Relaxed point defects in Ba3Pt8Tl (R3m)

Each is one defect in a periodic cell, named by the atoms that it adds and removes. Nearby atoms may have rearranged, and its site needn't be the most stable one. Unless it was free, the lattice is the bulk crystal's, which may come from another functional.

One Ba vacancy (Ba11Pt32Tl4), relaxed in PBEsol:
47
Lattice="-5.5345 -3.1953 9.03 0 6.3906 9.03 0 0 -27.0899" pbc="T T T"
Ba 0 0 -26.835
Ba -2.547 -1.47 -22.57
Ba 0 2.94 -22.57
Pt -1.381 0.798 -20.76
Tl -2.828 -1.633 -19.193
Tl 0 3.265 -19.193
Pt 0 0 -18.56
Ba -2.75 1.588 -18.044
Pt -4.121 -0.799 -16.352
Pt -1.369 3.968 -16.352
Pt -1.388 -0.801 -16.335
Pt 0 1.602 -16.335
Ba -2.8 1.616 -14.588
Pt -2.757 -1.592 -14.053
Pt 0 3.183 -14.053
Ba 0 0 -13.434
Pt -2.776 0 -11.754
Pt -1.388 2.404 -11.754
Pt -4.153 -2.398 -11.73
Pt -4.167 2.406 -11.75
Pt 0 4.795 -11.73
Tl 0 0 -10.089
Pt -2.775 1.602 -9.55
Ba -2.785 -1.608 -9.014
Ba 0 3.215 -9.014
Pt -4.166 0.773 -7.322
Pt -1.373 0.792 -7.318
Pt -2.752 3.221 -7.322
Ba -2.735 -1.579 -5.558
Ba 0 3.158 -5.558
Pt 0 0 -5.001
Ba -2.988 1.725 -4.51
Pt -4.146 -0.791 -2.724
Pt -1.368 -0.79 -2.72
Pt 0 1.579 -2.72
Pt -1.388 3.986 -2.724
Tl -2.707 1.563 -1.133
Pt -2.759 -1.593 -0.52
Pt 0 3.186 -0.52
Pt -4.162 -2.403 1.712
Pt -2.783 0.026 1.708
Pt -4.147 2.394 1.725
Pt -1.414 2.397 1.708
Pt 0 4.806 1.712
Pt -2.778 1.604 4.007
Pt -4.146 0.791 6.306
Pt -2.758 3.195 6.306
